Relaxed structures from a DFT study of interstitial H in amorphous In2O3

They can include metastable forms and reference structures, such as a clean host or a free molecule. Learned potentials proposed many of the starting structures, and made any amorphous part.

A periodic cell (HIn72O108, charge +1), relaxed in HSE06:
181
Lattice="13.4645 0 0 0 13.4645 0 0 0 13.4645" pbc="T T T"
O 2.85 1.924 0.067
O 0.555 4.327 0.12
O 7.279 9.39 0.073
In 7.097 0.022 0.253
In 0.91 0.734 0.322
O 8.435 1.648 0.265
In 13.39 6.544 0.342
In 10.436 1.02 0.45
In 7.755 5.132 0.36
In 4.743 3.025 0.533
In 3.92 13.453 0.518
O 11.436 5.79 0.649
O 4.208 7.893 0.637
In 10.415 7.672 0.679
O 5.58 11.955 0.673
In 8.874 10.642 0.759
In 3.277 6.041 0.942
O 2.072 12.532 0.91
In 6.335 7.779 1.02
O 12.452 8.274 1.03
O 12.38 0.342 1.065
O 11.39 2.884 1.131
O 9.948 12.501 1.232
O 8.504 6.957 1.357
O 5.999 5.746 1.485
O 13.054 10.98 1.632
O 10.104 9.437 1.832
O 2.041 9.285 1.89
O 3.431 4.147 1.962
In 1.283 3.891 2.123
O 8.836 4.362 2.149
O 1.256 5.998 2.076
O 0.962 1.827 2.219
O 7.227 0.427 2.325
O 6.004 2.985 2.251
In 10.983 4.625 2.26
In 8.125 2.46 2.447
O 4.023 0.812 2.476
In 1.701 11.267 2.543
In 11.731 12.303 2.458
In 5.913 11.102 2.62
O 5.845 9.024 2.665
O 8 11.091 2.741
O 9.982 1.352 2.79
In 12.288 1.799 2.8
In 12.599 9.206 2.837
In 3.832 8.807 2.961
O 3.767 6.659 3.149
O 3.827 10.99 3.14
In 5.185 4.926 3.189
In 8.897 13.007 3.232
O 12.753 3.818 3.304
In 8.508 6.292 3.365
In 5.675 1.226 3.659
In 2.41 1.272 3.741
O 10.517 5.946 3.78
O 12.542 0.103 3.891
In 1.835 6.871 3.898
In 9.326 9.745 3.886
O 10.428 11.667 3.986
O 1.931 12.754 4.106
O 0.061 7.84 4.182
O 0.212 10.708 4.216
O 5.894 12.477 4.276
O 6.905 5.592 4.388
O 8.195 8.094 4.372
O 11.17 8.967 4.352
O 7.357 2.231 4.501
O 1.829 3.088 4.56
O 2.691 8.752 4.828
In 3.852 12.177 4.877
O 4.87 3.951 4.989
In 11.637 7.13 5.128
O 4.17 0.856 5.213
In 0.022 3.882 5.314
In 0.126 12.572 5.385
O 8.606 13.198 5.382
O 1.609 5.54 5.505
In 6.876 4.047 5.736
O 5.646 9.995 5.672
In 6.776 8.247 5.807
In 0.659 9.362 5.763
In 6.944 11.681 5.887
In 3.114 4.083 5.969
O 8.637 10.534 5.998
O 12.423 5.439 6.137
In 10.29 12.075 6.058
O 12 2.711 6.196
In 8.425 1.566 6.306
O 8.933 3.565 6.33
O 1.177 0.557 6.508
O 5.077 7.329 6.623
In 3.891 9.119 6.601
In 10.731 4.367 6.735
O 10.072 6.556 6.774
O 12.849 7.98 6.794
O 3.395 11.499 6.757
O 11.968 13.106 6.773
O 6.551 2.314 7.118
In 4.786 1.155 7.202
O 0.532 11.082 7.189
In 1.167 6.554 7.295
O 1.936 8.537 7.362
O 3.608 2.798 7.469
O 10.847 10.753 7.522
O 6.181 12.747 7.526
In 13.045 1.487 7.568
O 6.899 5.149 7.653
O 7.754 8.367 7.676
O 2.98 5.446 7.838
O 0.712 3.403 8.021
In 1.914 12.723 7.973
O 8.974 0.735 8.131
In 8.466 6.508 8.094
In 9.152 9.821 8.144
In 11.604 7.108 8.228
In 4.982 6.047 8.273
O 4.579 9.61 8.534
In 4.597 11.626 8.606
In 12.295 11.756 8.582
O 3.79 0.119 8.758
O 10.944 5.027 8.762
In 6.8 3.3 8.947
O 13.457 6.376 8.995
In 1.251 9.616 9.041
In 2.628 3.683 9.051
O 0.231 13.395 9.088
O 12.004 2.165 9.342
O 10.375 8.387 9.283
In 7.441 13.236 9.271
In 12.894 4.239 9.461
O 2.417 11.298 9.528
O 8.56 11.326 9.509
O 5.151 4.303 9.653
In 10.098 1.432 9.776
O 12.855 10.065 9.808
O 6.215 1.448 9.882
O 8.678 3.189 9.961
O 8.421 6.307 10.125
H 6.561 11.049 10.122
O 11.165 12.919 10.088
O 4.951 6.845 10.172
O 2.297 8.277 10.247
O 5.99 11.834 10.292
In 4.407 8.775 10.399
O 3.005 2.447 10.631
O 1.38 4.683 10.589
In 9.862 4.926 10.705
In 4.425 1.024 10.81
In 12.799 0.663 10.886
In 1.09 6.758 10.905
O 6.484 9.305 10.877
O 8.598 0.501 10.99
In 11.48 8.858 11.039
O 11.842 4.591 11.213
In 9.609 12.009 11.191
In 5.364 5.299 11.524
In 7.884 7.923 11.457
In 2.216 11.625 11.584
O 12.795 7.424 11.76
In 7.979 2.539 11.899
O 3.662 12.965 11.92
O 11.054 1.609 11.972
O 3.946 10.055 12.057
O 0.343 12.723 12.138
O 0.319 2.037 12.171
In 2.032 3.422 12.218
O 9.814 8.108 12.19
O 11.005 10.693 12.189
O 1.121 10.096 12.415
In 6 10.668 12.424
O 9.133 4.25 12.519
O 6.409 3.759 12.635
O 6.736 6.6 12.554
O 8.014 11.852 12.688
In 12.208 3.396 12.78
O 3.783 4.671 12.777
O 5.499 1.169 13.003
O 1.841 6.958 12.958
In 12.879 11.04 13.017
In 2.553 8.931 13.324

A periodic cell (HIn72O108, charge +1), relaxed in r2SCAN:
181
Lattice="13.4645 0 0 0 13.4645 0 0 0 13.4645" pbc="T T T"
O 0.609 4.284 0.115
O 2.843 1.926 0.205
In 0.916 0.637 0.349
O 8.424 1.631 0.253
In 7.825 5.09 0.33
In 13.435 6.527 0.309
In 7.11 13.447 0.269
In 10.436 1.01 0.435
In 4.75 2.959 0.554
In 10.489 7.661 0.606
O 4.277 7.789 0.589
O 5.608 11.908 0.621
In 3.916 13.38 0.564
O 11.505 5.777 0.652
In 8.925 10.586 0.739
In 3.236 6.001 0.922
O 12.525 8.348 0.907
In 6.401 7.788 0.952
O 2.065 12.453 0.974
O 12.373 0.344 1.1
O 11.39 2.877 1.144
O 8.62 6.958 1.248
O 9.959 12.469 1.228
O 6.332 5.817 1.75
O 13.07 10.944 1.676
O 2.097 9.2 1.865
O 10.216 9.422 1.853
O 3.486 4.144 1.994
In 1.323 3.828 2.127
O 1.28 5.964 2.056
O 8.864 4.344 2.169
O 7.217 0.395 2.347
O 0.957 1.764 2.26
O 6.028 2.978 2.275
In 11.017 4.628 2.279
In 8.142 2.432 2.429
O 4.053 0.754 2.508
In 11.738 12.29 2.467
O 5.902 9.013 2.598
In 5.941 11.099 2.582
In 1.703 11.168 2.575
O 8.035 11.044 2.714
O 9.987 1.321 2.798
In 12.283 1.785 2.829
In 12.515 9.172 2.821
In 3.895 8.777 2.956
O 3.858 10.954 3.114
In 5.19 4.925 3.21
O 3.807 6.641 3.155
In 8.895 12.972 3.235
O 12.783 3.815 3.32
In 8.422 6.265 3.255
In 5.694 1.22 3.694
In 2.416 1.212 3.764
O 10.476 5.965 3.756
O 12.525 0.079 3.937
In 1.845 6.869 3.87
In 9.345 9.718 3.895
O 10.433 11.643 4.023
O 0.027 7.785 4.133
O 1.95 12.681 4.126
O 0.205 10.658 4.224
O 8.202 8.082 4.274
O 5.936 12.412 4.307
O 7.397 2.224 4.525
O 1.877 3.064 4.547
O 11.188 8.988 4.453
O 6.898 5.748 4.601
O 2.687 8.752 4.795
In 3.884 12.117 4.873
O 4.916 3.866 4.97
In 11.615 7.081 5.124
O 4.18 0.8 5.213
In 0.071 3.846 5.332
In 0.153 12.516 5.378
O 8.56 13.144 5.379
O 1.64 5.52 5.473
In 6.687 7.904 5.632
O 5.708 9.82 5.592
In 0.672 9.294 5.741
In 6.904 4.006 5.752
In 6.936 11.532 5.922
In 3.154 4.066 5.975
O 8.739 10.501 6.112
In 10.265 12.119 6.087
O 12.03 2.636 6.178
O 12.457 5.403 6.168
In 8.413 1.49 6.366
O 8.932 3.502 6.426
O 1.224 0.504 6.497
O 4.936 7.214 6.564
In 3.922 9.115 6.594
In 10.762 4.29 6.74
O 10.075 6.474 6.747
O 12.833 7.966 6.792
O 3.474 11.437 6.776
O 12.012 12.99 6.8
In 4.805 1.075 7.186
O 6.559 2.236 7.161
O 0.558 11.017 7.212
In 1.192 6.489 7.288
O 1.961 8.477 7.333
O 3.637 2.732 7.443
In 13.129 1.464 7.579
O 7.623 8.179 7.563
O 6.237 12.651 7.585
O 6.872 5.089 7.66
O 2.972 5.373 7.849
O 0.77 3.36 7.99
O 10.55 11.073 7.962
In 2.011 12.671 7.961
O 9.02 0.573 8.148
In 8.485 6.399 8.09
In 11.614 7.026 8.208
In 8.903 9.66 8.178
In 4.964 6.023 8.274
O 4.632 9.568 8.53
H 9.996 11.62 8.582
In 12.46 11.743 8.628
O 3.838 0.088 8.764
O 10.974 4.979 8.769
In 4.697 11.579 8.769
In 6.821 3.301 8.957
O 0.018 6.327 8.995
In 1.304 9.536 9.032
In 2.746 3.59 9.093
O 0.336 13.378 9.116
O 10.321 8.351 9.18
O 12.058 2.114 9.339
In 7.423 13.162 9.402
In 12.95 4.179 9.465
O 2.448 11.24 9.533
O 5.095 4.256 9.629
O 8.582 11.279 9.56
In 10.134 1.404 9.77
O 12.869 9.976 9.764
O 8.751 3.154 9.916
O 6.406 1.57 10.127
O 8.393 6.219 10.129
O 11.228 12.854 10.092
O 5.005 6.796 10.184
O 2.359 8.19 10.214
In 4.454 8.727 10.404
O 5.771 12.253 10.522
O 1.429 4.59 10.585
O 3.142 2.342 10.672
In 9.895 4.878 10.721
O 6.533 9.268 10.747
In 12.835 0.594 10.929
In 4.558 0.821 10.853
In 1.133 6.682 10.886
O 8.697 0.436 11.022
In 11.473 8.781 10.962
O 11.897 4.564 11.222
In 9.683 11.971 11.25
In 5.36 5.232 11.523
In 7.879 7.885 11.461
In 2.174 11.568 11.59
O 12.82 7.376 11.711
In 7.888 2.446 11.824
O 11.107 1.579 11.967
O 3.999 10.067 12.018
O 3.365 13.092 12.02
O 9.868 7.934 12.087
O 0.369 1.958 12.196
In 2.09 3.31 12.218
O 10.977 10.556 12.226
In 6.125 10.773 12.172
O 0.26 12.582 12.199
O 1.145 9.961 12.37
O 9.147 4.134 12.501
O 6.728 6.545 12.574
O 6.408 3.737 12.689
O 8.067 11.843 12.688
In 12.257 3.358 12.796
O 3.793 4.628 12.797
O 1.878 6.93 12.925
O 5.491 1.107 13.015
In 12.883 10.802 13.07
In 2.657 8.901 13.294
O 7.375 9.351 13.378

A periodic cell (HIn72O108, charge +1), relaxed in HSE06:
181
Lattice="13.4645 0 0 0 13.4645 0 0 0 13.4645" pbc="T T T"
O 0.596 4.274 0.103
O 8.414 1.616 0.241
O 2.842 1.937 0.196
In 0.914 0.651 0.338
In 7.818 5.095 0.334
In 13.405 6.518 0.316
In 7.097 13.447 0.274
In 10.422 1.006 0.44
O 4.268 7.732 0.489
In 4.748 2.971 0.554
O 11.481 5.776 0.64
In 10.476 7.671 0.616
O 5.6 11.923 0.635
In 3.915 13.4 0.562
In 8.862 10.591 0.761
In 3.208 5.999 0.912
In 6.353 7.782 0.938
O 12.503 8.299 0.971
O 2.064 12.495 0.995
O 12.369 0.334 1.087
O 11.385 2.871 1.13
O 8.616 6.947 1.244
O 9.946 12.469 1.233
O 13.062 10.941 1.671
O 6.325 5.827 1.752
O 10.169 9.435 1.824
O 2.137 9.238 1.858
O 3.473 4.155 1.988
In 1.31 3.824 2.086
O 1.262 5.943 2.067
O 0.954 1.777 2.247
O 8.851 4.334 2.162
O 7.22 0.404 2.349
O 6.012 2.981 2.28
In 10.997 4.624 2.255
In 8.127 2.434 2.435
O 4.053 0.762 2.51
In 11.722 12.28 2.451
O 5.833 9.028 2.554
In 5.915 11.1 2.587
In 1.713 11.194 2.574
O 8.008 11.054 2.728
O 9.971 1.32 2.784
In 12.277 1.769 2.801
In 12.564 9.168 2.834
In 3.865 8.795 3.015
O 3.785 6.657 3.129
In 5.182 4.938 3.202
In 8.425 6.28 3.248
O 3.843 10.966 3.163
In 8.892 12.973 3.231
O 12.76 3.788 3.294
In 2.416 1.224 3.735
In 5.697 1.208 3.687
O 10.475 5.977 3.72
O 12.524 0.066 3.905
In 1.844 6.829 3.883
In 9.356 9.711 3.865
O 10.423 11.634 4.009
O 0.058 7.788 4.142
O 1.948 12.711 4.126
O 0.244 10.65 4.227
O 8.182 8.104 4.254
O 5.927 12.4 4.319
O 11.192 8.96 4.408
O 7.371 2.228 4.527
O 1.866 3.041 4.572
O 6.93 5.75 4.601
O 2.701 8.711 4.836
In 3.872 12.148 4.89
O 4.911 3.95 4.991
In 11.624 7.068 5.101
O 4.196 0.817 5.213
In 0.049 3.839 5.284
In 0.149 12.522 5.366
O 8.578 13.159 5.372
O 1.633 5.503 5.497
O 5.724 9.804 5.623
In 6.912 4.018 5.748
In 6.719 7.912 5.661
In 0.692 9.287 5.752
In 6.935 11.525 5.924
In 3.143 4.044 5.981
O 12.418 5.372 6.097
O 8.74 10.519 6.122
In 10.263 12.111 6.067
O 12.068 2.638 6.209
In 8.393 1.488 6.366
O 8.947 3.481 6.396
O 1.211 0.479 6.516
O 4.986 7.227 6.62
In 3.946 9.105 6.621
In 10.765 4.272 6.746
O 10.088 6.463 6.763
O 12.858 7.926 6.77
O 3.484 11.444 6.777
O 12.01 12.963 6.77
In 4.799 1.085 7.188
O 6.55 2.241 7.162
O 0.565 11.011 7.198
In 1.23 6.498 7.306
O 1.973 8.481 7.355
O 3.638 2.736 7.454
In 13.143 1.461 7.598
O 7.682 8.187 7.564
O 6.246 12.639 7.586
O 6.903 5.08 7.668
O 2.987 5.358 7.854
O 10.552 11.095 7.957
In 2.007 12.658 7.96
O 0.777 3.32 8.068
In 8.497 6.397 8.093
O 8.984 0.593 8.156
In 11.631 7.015 8.195
In 8.947 9.665 8.181
In 4.979 5.994 8.29
O 4.604 9.587 8.559
H 10.008 11.639 8.579
In 12.468 11.738 8.612
O 3.841 0.086 8.753
O 10.999 4.96 8.76
In 4.705 11.59 8.763
In 6.83 3.279 8.959
O 0.027 6.311 8.98
In 1.322 9.541 9.046
In 2.72 3.581 9.093
O 0.326 13.368 9.109
O 10.385 8.373 9.166
O 12.039 2.095 9.343
In 7.425 13.148 9.41
In 12.947 4.172 9.48
O 2.439 11.251 9.536
O 5.149 4.261 9.646
O 8.597 11.269 9.566
O 12.892 9.985 9.745
In 10.126 1.38 9.765
O 8.745 3.138 9.922
O 6.407 1.558 10.14
O 8.473 6.258 10.127
O 11.227 12.853 10.082
O 4.967 6.781 10.187
O 2.344 8.196 10.244
In 4.457 8.714 10.412
O 5.778 12.238 10.513
O 1.429 4.605 10.599
O 3.16 2.36 10.67
In 9.894 4.843 10.709
O 6.529 9.24 10.776
In 12.827 0.591 10.917
In 4.558 0.829 10.852
In 1.117 6.687 10.896
O 8.703 0.423 11.016
In 11.49 8.806 10.962
O 11.88 4.526 11.221
In 9.688 11.968 11.248
In 5.353 5.237 11.536
In 7.894 7.884 11.479
In 2.205 11.569 11.585
O 12.806 7.381 11.704
In 7.878 2.451 11.832
O 11.115 1.552 11.984
O 4 10.059 12.014
O 3.395 13.085 12.02
O 9.858 8.049 12.117
O 0.375 1.956 12.18
In 2.092 3.313 12.208
O 11.05 10.604 12.175
In 6.117 10.765 12.171
O 0.298 12.616 12.185
O 1.164 10.007 12.412
O 9.111 4.142 12.482
O 6.742 6.536 12.564
O 6.398 3.741 12.7
O 8.062 11.84 12.693
In 12.261 3.326 12.787
O 3.786 4.627 12.797
O 1.832 6.936 12.945
O 5.487 1.113 13.03
In 12.907 10.882 13.06
In 2.656 8.893 13.293
O 7.321 9.363 13.407

A periodic cell (HIn72O108, charge -1), relaxed in r2SCAN:
181
Lattice="13.4645 0 0 0 13.4645 0 0 0 13.4645" pbc="T T T"
O 0.577 4.304 0.122
O 8.406 1.659 0.22
O 2.813 1.917 0.187
In 13.417 6.52 0.223
In 7.104 13.456 0.235
In 0.922 0.688 0.329
In 7.706 5.098 0.299
In 10.418 1.02 0.406
In 4.713 2.97 0.578
O 11.457 5.741 0.585
In 10.429 7.624 0.643
O 5.59 11.92 0.607
In 3.898 13.384 0.557
O 4.231 7.922 0.695
In 8.941 10.607 0.68
In 6.364 7.818 0.935
O 12.463 8.257 0.949
In 3.284 6.04 0.982
O 2.037 12.498 1.006
O 12.373 0.351 1.066
O 11.375 2.878 1.133
O 9.955 12.492 1.196
O 8.496 6.95 1.267
O 6.021 5.779 1.497
O 13.023 10.945 1.65
O 10.148 9.4 1.834
O 2.033 9.224 1.924
In 1.308 3.872 2.135
O 3.452 4.133 2.058
O 8.838 4.376 2.135
O 1.261 5.993 2.061
O 7.214 0.416 2.311
O 0.948 1.802 2.263
O 6.029 2.991 2.256
In 11.005 4.636 2.25
In 8.135 2.453 2.406
O 4.038 0.803 2.494
In 11.737 12.317 2.46
O 5.926 9.025 2.639
In 5.941 11.119 2.57
In 1.673 11.199 2.591
O 8.029 11.076 2.665
O 9.981 1.339 2.774
In 12.28 1.808 2.809
In 12.505 9.172 2.795
In 3.891 8.803 2.941
O 3.86 10.986 3.093
In 5.194 4.931 3.199
O 3.79 6.665 3.176
In 8.883 12.997 3.219
O 12.76 3.837 3.314
In 8.479 6.287 3.288
In 5.686 1.24 3.682
O 10.519 6.021 3.708
In 2.409 1.242 3.778
O 12.538 0.112 3.915
In 1.823 6.921 3.859
In 9.309 9.757 3.881
O 10.427 11.676 3.972
O 1.952 12.703 4.145
O 0.013 7.835 4.16
O 0.158 10.718 4.217
O 8.204 8.083 4.312
O 5.935 12.473 4.27
O 6.894 5.648 4.42
O 11.154 9.002 4.4
O 7.395 2.223 4.499
O 1.867 3.086 4.58
O 2.665 8.817 4.785
In 3.894 12.122 4.879
O 4.908 3.857 4.96
O 4.175 0.82 5.219
In 11.591 7.138 5.157
In 0.065 3.891 5.328
In 0.134 12.57 5.396
O 8.596 13.19 5.37
O 1.638 5.56 5.466
O 5.641 9.986 5.603
In 6.909 4.025 5.718
In 6.702 8.147 5.678
In 0.636 9.348 5.73
In 6.942 11.652 5.919
In 3.167 4.122 5.979
O 8.67 10.543 5.963
O 12.449 5.451 6.144
In 10.295 12.088 6.056
O 12.024 2.703 6.181
In 8.446 1.533 6.347
O 8.972 3.532 6.318
O 1.216 0.578 6.48
O 4.971 7.307 6.462
In 3.884 9.159 6.594
In 10.759 4.351 6.767
O 10.074 6.523 6.782
O 12.828 8.001 6.807
O 3.443 11.492 6.789
O 11.98 13.129 6.782
O 6.577 2.273 7.143
In 4.81 1.127 7.189
O 0.539 11.078 7.198
In 1.181 6.539 7.269
O 1.933 8.532 7.328
O 3.674 2.808 7.468
O 7.766 8.385 7.526
O 10.866 10.745 7.509
In 13.104 1.524 7.577
O 6.908 5.119 7.578
O 6.203 12.708 7.586
O 3.031 5.467 7.818
O 0.789 3.419 8.002
In 1.982 12.764 7.962
In 8.401 6.531 8.071
In 9.155 9.806 8.119
O 8.986 0.645 8.153
In 4.975 6.2 8.332
In 11.632 7.071 8.258
O 4.564 9.572 8.559
In 12.287 11.793 8.577
O 3.833 0.146 8.763
O 11.022 5.017 8.775
In 4.649 11.593 8.773
In 6.815 3.375 8.926
In 1.187 9.696 8.942
O 0.08 6.377 9.006
In 2.785 3.698 9.102
O 0.271 13.419 9.072
H 6.046 7.287 9.216
O 12.04 2.181 9.342
O 10.392 8.384 9.278
In 7.417 13.181 9.378
In 12.983 4.26 9.49
O 2.429 11.346 9.498
O 8.552 11.274 9.53
O 5.168 4.422 9.629
In 10.112 1.445 9.769
O 8.741 3.199 9.893
O 12.828 10.139 9.856
O 6.385 1.625 10.1
O 8.446 6.291 10.104
O 11.193 12.917 10.083
O 2.182 8.568 10.303
In 4.35 8.629 10.41
O 5.757 12.271 10.507
O 1.435 4.615 10.592
O 3.88 6.614 10.62
O 3.211 2.443 10.681
In 9.882 4.906 10.704
In 4.545 0.847 10.848
O 6.39 9.183 10.802
In 12.828 0.656 10.883
In 1.447 6.742 10.863
O 8.665 0.466 11.012
In 11.569 8.781 11.035
O 11.868 4.594 11.226
In 9.65 11.971 11.172
In 7.9 7.924 11.439
In 5.204 5.295 11.564
In 2.191 11.539 11.56
O 12.966 7.36 11.666
In 7.827 2.482 11.792
O 11.093 1.616 11.956
O 3.948 10.09 12.029
O 3.343 13.107 12.007
O 9.881 7.974 12.123
O 0.353 2.013 12.169
In 2.074 3.339 12.221
In 6.065 10.768 12.154
O 0.284 12.685 12.158
O 10.931 10.612 12.256
O 9.065 4.184 12.473
O 6.668 6.59 12.479
O 1.092 10.077 12.503
O 6.33 3.751 12.65
O 8.038 11.848 12.646
In 12.234 3.391 12.789
O 3.728 4.596 12.902
O 5.471 1.117 13.013
O 1.912 6.962 12.984
In 12.83 11.008 13.035
In 2.591 8.949 13.334
O 7.365 9.362 13.356

A periodic cell (HIn72O108, charge -1), relaxed in HSE06:
181
Lattice="13.4645 0 0 0 13.4645 0 0 0 13.4645" pbc="T T T"
O 0.567 4.306 0.115
In 7.087 0.002 0.238
O 8.398 1.647 0.206
O 2.816 1.95 0.177
In 0.924 0.707 0.324
In 7.725 5.107 0.3
In 13.382 6.532 0.289
In 10.404 1.026 0.42
In 4.721 3.001 0.552
O 11.429 5.783 0.612
O 4.206 7.874 0.623
O 5.572 11.948 0.622
In 3.897 13.42 0.554
In 10.412 7.666 0.653
In 8.864 10.616 0.72
In 6.326 7.809 0.928
In 3.252 6.039 0.961
O 12.445 8.26 1.018
O 2.041 12.531 1.007
O 12.372 0.358 1.061
O 11.377 2.887 1.121
O 9.945 12.495 1.202
O 8.494 6.953 1.272
O 6.027 5.78 1.49
O 13.026 10.96 1.663
O 10.096 9.425 1.828
O 2.059 9.267 1.903
O 3.437 4.155 2.021
In 1.301 3.87 2.101
O 8.83 4.359 2.112
O 1.242 5.984 2.077
O 6.004 2.984 2.246
In 10.979 4.637 2.237
O 7.216 0.423 2.307
O 0.95 1.816 2.254
In 8.112 2.457 2.41
In 11.722 12.324 2.442
O 4.02 0.804 2.501
O 5.85 9.037 2.602
In 5.905 11.117 2.568
In 1.684 11.229 2.588
O 7.993 11.09 2.692
O 9.966 1.344 2.752
In 12.279 1.803 2.785
In 12.534 9.191 2.835
In 3.85 8.805 2.973
O 3.836 10.987 3.14
In 5.189 4.933 3.181
O 3.758 6.67 3.158
In 8.882 13 3.208
O 12.741 3.821 3.29
In 8.47 6.3 3.283
In 5.676 1.219 3.664
O 10.495 6.016 3.7
In 2.405 1.257 3.771
O 12.538 0.109 3.89
In 1.813 6.885 3.89
In 9.298 9.755 3.881
O 10.425 11.674 3.954
O 1.943 12.729 4.139
O 0.026 7.838 4.174
O 0.189 10.705 4.237
O 8.152 8.099 4.295
O 5.913 12.469 4.27
O 6.914 5.577 4.364
O 11.138 8.974 4.379
O 7.359 2.206 4.487
O 1.851 3.081 4.6
O 2.669 8.773 4.82
In 3.877 12.142 4.894
O 4.885 3.913 4.963
In 11.58 7.124 5.147
O 4.173 0.824 5.216
In 0.035 3.893 5.289
In 0.131 12.576 5.386
O 8.613 13.198 5.353
O 1.612 5.551 5.51
O 5.638 10.005 5.639
In 6.908 4.005 5.695
In 6.732 8.22 5.736
In 0.634 9.334 5.758
O 8.668 10.568 5.932
In 6.945 11.668 5.906
In 3.156 4.117 5.991
In 10.302 12.087 6.027
O 12.38 5.42 6.075
O 12.067 2.707 6.225
In 8.423 1.514 6.341
O 8.992 3.478 6.252
O 1.215 0.542 6.503
O 5.029 7.341 6.543
In 3.892 9.15 6.616
In 10.733 4.335 6.768
O 10.034 6.494 6.833
O 12.832 7.952 6.803
O 3.444 11.492 6.792
O 11.987 13.113 6.758
O 6.559 2.238 7.13
In 4.783 1.129 7.185
O 0.547 11.061 7.204
In 1.219 6.55 7.317
O 1.934 8.539 7.354
O 3.657 2.804 7.47
O 7.853 8.43 7.508
O 10.866 10.773 7.491
In 13.125 1.508 7.591
O 6.957 5.038 7.556
O 6.214 12.689 7.588
O 3.049 5.459 7.827
In 1.975 12.726 7.97
O 0.807 3.372 8.085
In 8.315 6.545 8.106
In 9.197 9.831 8.144
O 8.954 0.647 8.153
In 11.595 7.045 8.246
In 5.014 6.189 8.396
O 4.549 9.586 8.58
In 12.301 11.782 8.564
O 3.831 0.133 8.755
O 11.056 4.965 8.766
In 4.669 11.602 8.758
In 6.833 3.326 8.906
O 0.043 6.361 8.999
In 1.211 9.68 8.985
In 2.77 3.699 9.1
H 6.393 7.138 9.077
O 0.274 13.397 9.077
O 12.032 2.141 9.35
O 10.447 8.424 9.269
In 7.421 13.162 9.388
In 12.977 4.222 9.491
O 2.432 11.327 9.523
O 5.227 4.38 9.636
O 8.58 11.278 9.553
In 10.112 1.408 9.746
O 12.85 10.136 9.836
O 8.746 3.17 9.891
O 6.392 1.601 10.112
O 8.594 6.333 10.123
O 11.198 12.908 10.068
O 2.177 8.454 10.301
O 4.174 6.661 10.436
In 4.347 8.685 10.435
O 5.763 12.253 10.5
O 1.441 4.661 10.605
O 3.209 2.458 10.675
In 9.907 4.851 10.687
In 4.544 0.864 10.838
O 6.401 9.184 10.828
In 12.822 0.64 10.881
In 1.222 6.758 10.889
O 8.681 0.457 11.003
In 11.529 8.847 11.035
O 11.883 4.557 11.23
In 9.664 11.985 11.19
In 7.901 7.91 11.424
In 5.259 5.287 11.551
In 2.207 11.57 11.574
O 12.85 7.393 11.719
In 7.839 2.484 11.792
O 11.111 1.583 11.978
O 3.939 10.098 12.035
O 3.368 13.122 12.005
O 0.372 2.009 12.152
In 2.08 3.362 12.208
O 9.829 8.144 12.175
O 11.01 10.675 12.216
In 6.068 10.772 12.164
O 0.309 12.703 12.164
O 9.054 4.183 12.452
O 6.707 6.581 12.482
O 1.111 10.1 12.494
O 6.345 3.753 12.656
O 8.035 11.858 12.662
In 12.252 3.347 12.78
O 3.743 4.631 12.86
O 5.465 1.131 13.019
O 1.847 6.966 12.974
In 12.867 11.038 13.05
In 2.579 8.941 13.326
O 7.277 9.406 13.419
